Relaxed point defects in CdSiP2 (Pca21)

Each is one defect in a periodic cell, named by the atoms that it adds and removes. Nearby atoms may have rearranged, and its site needn't be the most stable one. Unless it was free, the lattice is the bulk crystal's, which may come from another functional.

Ag in place of one Cd atom (AgCd31P64Si32, charge -1), relaxed in r2SCAN+rVV10:
128
Lattice="0 8.0029 -12.7797 0 8.0029 12.7797 13.1842 8.0029 0" pbc="T T T"
P 2.434 9.172 -10.538
P 12.322 14.839 -10.535
P 6.025 11.192 -10.237
P 9.321 12.819 -10.238
Cd 1.522 6.98 -9.579
Cd 4.814 9.033 -9.58
Si 8.162 11.001 -9.598
Si 11.463 12.998 -9.597
P 1.657 10.837 -7.365
P 8.258 10.829 -7.359
P 4.953 13.186 -7.362
P 11.548 13.178 -7.358
P 1.916 7.172 -7.049
P 5.214 8.834 -7.048
P 8.511 15.173 -7.048
P 11.808 16.835 -7.048
Cd 0.719 4.984 -6.402
Si 4.075 7.005 -6.406
Si 0.786 9.009 -6.411
Si 7.376 9 -6.406
Cd 4.005 11.02 -6.401
Cd 10.613 11 -6.397
Cd 7.296 12.996 -6.401
Si 10.669 15.008 -6.404
P 0.861 9.176 -4.15
P 4.151 6.831 -4.146
P 7.447 9.175 -4.144
P 4.155 14.834 -4.138
P 10.748 14.836 -4.145
P 7.448 17.177 -4.146
P 0.567 4.816 -3.858
P 3.861 11.191 -3.853
P 10.454 11.193 -3.853
P 0.565 12.819 -3.873
P 7.157 12.818 -3.855
P 10.455 19.194 -3.855
Cd 1.771 6.981 -3.181
Cd 5.064 9.026 -3.182
Si 1.722 11.012 -3.205
Si 8.318 11.007 -3.202
Si 5.022 13.002 -3.199
Si 11.618 13.003 -3.2
Cd 1.77 14.981 -3.2
Cd 8.366 14.981 -3.191
Cd 5.065 17.03 -3.192
Cd 11.668 17.03 -3.185
Si 8.319 19.008 -3.202
Si 11.621 21.005 -3.206
P 1.646 2.839 -0.96
P 4.919 5.177 -0.963
P 1.637 10.829 -0.969
P 8.227 10.83 -0.963
P 4.934 13.175 -0.962
P 11.526 13.182 -0.967
P 8.226 18.833 -0.964
P 11.527 21.181 -0.968
P 1.376 7.18 -0.671
P 7.968 7.171 -0.662
P 4.668 8.832 -0.661
P 11.269 8.837 -0.664
P 1.377 15.176 -0.668
P 7.973 15.174 -0.664
P 4.676 16.836 -0.664
P 11.271 16.831 -0.664
Cd 2.57 5.012 0.048
Si 5.805 7.004 -0.01
Si 2.509 9.002 0.013
Si 9.111 8.997 -0.014
Cd 5.873 11.002 0.009
Cd 12.476 11.017 0.005
Cd 2.578 12.996 -0.002
Cd 9.18 12.998 0.005
Si 5.814 15.008 -0.015
Si 12.409 15.002 0.01
Si 2.516 17.005 -0.017
Si 9.116 17.002 -0.014
Cd 5.872 19.018 0.005
Cd 12.472 19.008 0.006
Cd 9.176 21.001 0.001
Si 12.404 23.011 -0.015
P 5.732 6.828 2.247
P 9.027 9.169 2.247
P 5.738 14.839 2.244
P 9.047 17.175 2.246
P 2.375 9.118 2.262
P 12.399 14.827 2.255
P 12.622 11.19 2.544
P 2.728 12.825 2.537
P 9.324 12.816 2.541
P 12.619 19.189 2.545
P 2.693 4.87 2.575
P 6.01 11.175 2.552
Si 1.587 3.027 3.174
Si 4.833 4.996 3.177
Ag 1.517 6.972 3.23
Cd 8.103 6.975 3.203
Cd 4.749 9.008 3.194
Cd 11.412 9.038 3.202
Si 1.585 10.988 3.165
Si 8.154 11.007 3.183
Si 4.866 13.003 3.179
Si 11.476 13.026 3.167
Cd 8.124 14.981 3.198
Cd 11.447 16.99 3.196
P 1.661 10.828 5.409
P 8.255 10.822 5.42
P 4.957 13.178 5.419
P 11.548 13.18 5.414
P 1.932 7.184 5.671
P 5.212 8.825 5.725
P 8.512 15.173 5.731
P 11.818 16.834 5.735
Cd 0.734 5.036 6.35
Si 4.051 7.006 6.378
Si 0.807 8.981 6.364
Si 7.367 8.997 6.371
Cd 4.008 11 6.377
Cd 10.609 11.017 6.379
Cd 7.309 12.993 6.384
Si 10.676 15.009 6.373
P 0.861 9.179 8.633
P 10.746 14.835 8.636
P 3.861 11.194 8.925
P 7.157 12.818 8.928
Si 1.724 11.007 9.582
Si 5.021 13.003 9.582
Cd 8.367 14.982 9.592
Cd 11.67 17.032 9.587

Ag in place of one Cd atom (AgCd31P64Si32, charge +1), relaxed in r2SCAN+rVV10:
128
Lattice="0 8.0029 -12.7797 0 8.0029 12.7797 13.1842 8.0029 0" pbc="T T T"
P 2.451 9.19 -10.529
P 12.332 14.839 -10.533
P 6.008 11.192 -10.225
P 9.307 12.836 -10.235
Cd 1.523 6.985 -9.566
Cd 4.823 9.018 -9.556
Si 8.166 11.015 -9.582
Si 11.445 13.016 -9.586
P 11.551 13.181 -7.35
P 1.661 10.83 -7.337
P 8.259 10.827 -7.35
P 4.977 13.173 -7.319
P 1.931 7.179 -7.041
P 5.219 8.833 -7.033
P 8.517 15.177 -7.041
P 11.81 16.835 -7.04
Cd 0.714 5.013 -6.383
Si 4.085 7.009 -6.38
Si 0.782 9 -6.391
Si 7.378 9 -6.391
Cd 4.017 11 -6.372
Cd 10.612 11.011 -6.397
Cd 7.334 12.994 -6.374
Si 10.671 15.01 -6.393
P 4.159 6.838 -4.117
P 0.853 9.174 -4.133
P 7.435 9.174 -4.13
P 4.145 14.839 -4.124
P 10.748 14.829 -4.134
P 7.458 17.177 -4.139
P 10.453 11.184 -3.855
P 0.567 12.826 -3.869
P 0.569 4.803 -3.848
P 3.862 11.191 -3.829
P 7.163 12.82 -3.839
P 10.454 19.198 -3.845
Cd 1.774 6.973 -3.202
Si 1.72 11.009 -3.2
Si 8.316 11.001 -3.195
Si 5.028 13.004 -3.189
Si 11.616 12.991 -3.204
Cd 1.762 14.983 -3.175
Cd 8.368 14.983 -3.18
Cd 5.08 17.033 -3.176
Cd 11.654 17.032 -3.191
Si 8.316 19.013 -3.195
Si 11.614 21.012 -3.208
Cd 5.06 9.033 -3.146
P 1.637 2.827 -0.963
P 1.621 10.836 -0.954
P 8.218 10.829 -0.958
P 4.93 13.182 -0.956
P 11.51 13.166 -0.971
P 8.228 18.834 -0.957
P 11.517 21.193 -0.972
P 4.91 5.17 -0.934
P 1.367 7.158 -0.677
P 7.951 7.175 -0.653
P 11.254 8.835 -0.667
P 1.375 15.18 -0.654
P 7.964 15.172 -0.655
P 4.676 16.841 -0.654
P 11.259 16.844 -0.658
P 4.639 8.839 -0.595
Si 12.392 14.999 -0.051
Cd 2.555 5.005 0.049
Si 5.792 7 0.012
Si 2.46 8.989 0.009
Si 9.097 9 -0.007
Cd 5.872 11.016 0.01
Cd 12.466 11.001 -0.005
Cd 2.579 13.006 -0.004
Cd 9.162 12.994 -0.003
Si 5.809 15.01 -0.005
Si 2.518 17.005 -0.01
Si 9.101 16.997 -0.01
Cd 5.88 19.013 0.013
Cd 12.452 19.028 -0.002
Cd 9.164 21.007 0
Si 12.398 23.019 -0.013
P 12.447 14.827 2.207
P 5.706 6.828 2.271
P 2.349 9.149 2.307
P 9.016 9.177 2.254
P 5.742 14.84 2.255
P 9.048 17.169 2.255
P 12.6 11.165 2.54
P 2.741 12.82 2.536
P 9.34 12.841 2.535
P 12.597 19.205 2.539
P 2.655 4.835 2.615
P 6.02 11.188 2.551
Si 1.537 2.984 3.214
Si 4.838 5.005 3.23
Ag 1.542 6.976 3.235
Cd 8.091 6.989 3.218
Cd 4.78 9.022 3.211
Cd 11.386 9.01 3.218
Si 1.547 11.041 3.199
Si 8.17 11.018 3.197
Si 4.876 13.006 3.202
Si 11.493 13.003 3.181
Cd 8.117 14.984 3.219
Cd 11.457 17.001 3.198
P 8.272 10.844 5.432
P 1.676 10.862 5.425
P 4.967 13.188 5.437
P 11.562 13.186 5.419
P 1.994 7.186 5.669
P 5.237 8.85 5.734
P 8.514 15.175 5.739
P 11.819 16.838 5.724
Si 0.804 9.02 6.334
Cd 0.736 5.029 6.358
Si 4.125 7.019 6.399
Si 7.395 9.011 6.38
Cd 4.03 11.021 6.396
Cd 10.621 11.015 6.392
Cd 7.315 13.001 6.409
Si 10.674 15.011 6.375
P 0.862 9.164 8.602
P 10.742 14.837 8.632
P 3.872 11.19 8.935
P 7.153 12.825 8.951
Si 1.739 10.998 9.574
Si 5.016 13.003 9.602
Cd 8.364 14.987 9.598
Cd 11.658 17.024 9.585

Ag in place of one Cd atom (AgCd31P64Si32, atomic moments summing to 0.6 μB), relaxed in r2SCAN+rVV10:
128
Lattice="0 8.0029 -12.7797 0 8.0029 12.7797 13.1842 8.0029 0" pbc="T T T"
P 2.443 9.178 -10.532
P 12.325 14.838 -10.534
P 6.013 11.192 -10.23
P 9.31 12.829 -10.235
Cd 1.52 6.982 -9.572
Cd 4.819 9.022 -9.567
Si 8.162 11.008 -9.589
Si 11.449 13.008 -9.59
P 8.258 10.826 -7.354
P 11.547 13.18 -7.353
P 1.658 10.831 -7.35
P 4.97 13.176 -7.337
P 1.924 7.177 -7.045
P 5.217 8.833 -7.041
P 8.513 15.176 -7.043
P 11.807 16.836 -7.043
Cd 0.712 5.004 -6.388
Si 4.08 7.008 -6.39
Si 0.783 9.004 -6.398
Si 7.377 8.999 -6.397
Cd 4.011 11.008 -6.385
Cd 10.611 11.005 -6.396
Cd 7.32 12.994 -6.384
Si 10.669 15.009 -6.397
P 4.155 6.836 -4.129
P 0.856 9.175 -4.14
P 7.438 9.175 -4.135
P 4.151 14.837 -4.13
P 10.746 14.834 -4.138
P 7.453 17.179 -4.141
P 0.566 4.81 -3.851
P 10.451 11.188 -3.854
P 0.566 12.824 -3.872
P 3.861 11.191 -3.841
P 7.16 12.82 -3.844
P 10.454 19.197 -3.849
Cd 1.773 6.977 -3.192
Cd 5.06 9.031 -3.159
Si 1.721 11.01 -3.201
Si 8.316 11.004 -3.197
Si 5.024 13.002 -3.193
Si 11.614 12.997 -3.203
Cd 1.767 14.981 -3.183
Cd 8.366 14.983 -3.184
Cd 5.074 17.033 -3.181
Cd 11.659 17.032 -3.188
Si 8.318 19.012 -3.197
Si 11.617 21.01 -3.207
P 1.641 2.833 -0.959
P 1.626 10.834 -0.959
P 8.221 10.831 -0.96
P 4.932 13.179 -0.958
P 11.515 13.174 -0.97
P 8.227 18.834 -0.96
P 11.52 21.189 -0.97
P 4.913 5.174 -0.946
P 1.369 7.169 -0.674
P 7.957 7.173 -0.656
P 11.259 8.836 -0.666
P 1.375 15.177 -0.659
P 7.967 15.174 -0.659
P 4.675 16.839 -0.657
P 11.262 16.84 -0.661
P 4.651 8.837 -0.623
Si 5.797 7.003 0.003
Si 2.48 8.995 0.013
Si 9.102 8.999 -0.011
Cd 5.873 11.011 0.012
Cd 12.47 11.008 -0.001
Cd 2.579 13.002 -0.002
Cd 9.169 12.997 0
Si 5.81 15.009 -0.009
Si 12.398 15.003 -0.028
Si 2.516 17.004 -0.012
Si 9.107 16.999 -0.011
Cd 5.877 19.015 0.009
Cd 12.459 19.021 0.002
Cd 9.169 21.005 0.002
Si 12.399 23.017 -0.014
Cd 2.561 5.01 0.052
P 12.417 14.826 2.224
P 5.715 6.827 2.261
P 2.359 9.139 2.291
P 9.019 9.174 2.251
P 5.739 14.837 2.25
P 9.044 17.171 2.251
P 12.61 11.174 2.543
P 2.733 12.821 2.538
P 9.332 12.831 2.538
P 12.604 19.198 2.544
P 2.668 4.85 2.602
P 6.015 11.184 2.553
Si 1.56 2.999 3.196
Si 4.834 4.999 3.209
Ag 1.521 6.977 3.238
Cd 8.093 6.984 3.213
Cd 4.768 9.016 3.203
Cd 11.395 9.02 3.212
Si 1.559 11.02 3.189
Si 8.162 11.014 3.191
Si 4.87 13.005 3.193
Si 11.484 13.01 3.174
Cd 8.117 14.983 3.211
Cd 11.447 16.997 3.197
P 8.264 10.836 5.427
P 1.667 10.85 5.422
P 4.962 13.185 5.43
P 11.555 13.182 5.416
P 1.974 7.189 5.675
P 5.228 8.84 5.731
P 8.515 15.174 5.736
P 11.821 16.836 5.728
Cd 0.735 5.032 6.352
Si 4.101 7.012 6.391
Si 0.806 9.004 6.352
Si 7.384 9.006 6.378
Cd 4.02 11.014 6.389
Cd 10.614 11.016 6.387
Cd 7.312 12.998 6.399
Si 10.676 15.011 6.374
P 0.863 9.17 8.621
P 10.742 14.837 8.634
P 3.865 11.192 8.932
P 7.153 12.821 8.942
Si 1.73 11.003 9.579
Si 5.017 13.003 9.594
Cd 8.364 14.984 9.595
Cd 11.664 17.029 9.585
